Relaxed structures from a DFT study of gaseous [CuCl]2; name: copper monochloride dimer

They can include metastable forms and fragments. An ion may have rearranged or come apart. Learned potentials proposed many of the starting structures.

The neutral form of (CuCl)2 (2 Cl and 2 Cu atoms, singlet), relaxed in ωB97X-D3(BJ):
4
pbc="F F F"
Cu 0.993 0.438 0.525
Cl -0.329 1.707 -0.803
Cu -0.993 -0.439 -0.526
Cl 0.328 -1.706 0.804

The cation of (CuCl)2 (2 Cl and 2 Cu atoms, charge +1, doublet), relaxed in ωB97X-D3(BJ):
4
pbc="F F F"
Cu 0.961 0.728 0.572
Cl -0.5 1.385 -0.924
Cu -0.962 -0.727 -0.571
Cl 0.5 -1.386 0.923

The anion of (CuCl)2 (2 Cl and 2 Cu atoms, charge -1, doublet), relaxed in ωB97X-D3(BJ):
4
pbc="F F F"
Cu 1.707 0.703 0.878
Cl 0.227 1.76 -0.554
Cu -0.505 -0.27 -0.235
Cl -1.429 -2.192 -0.089
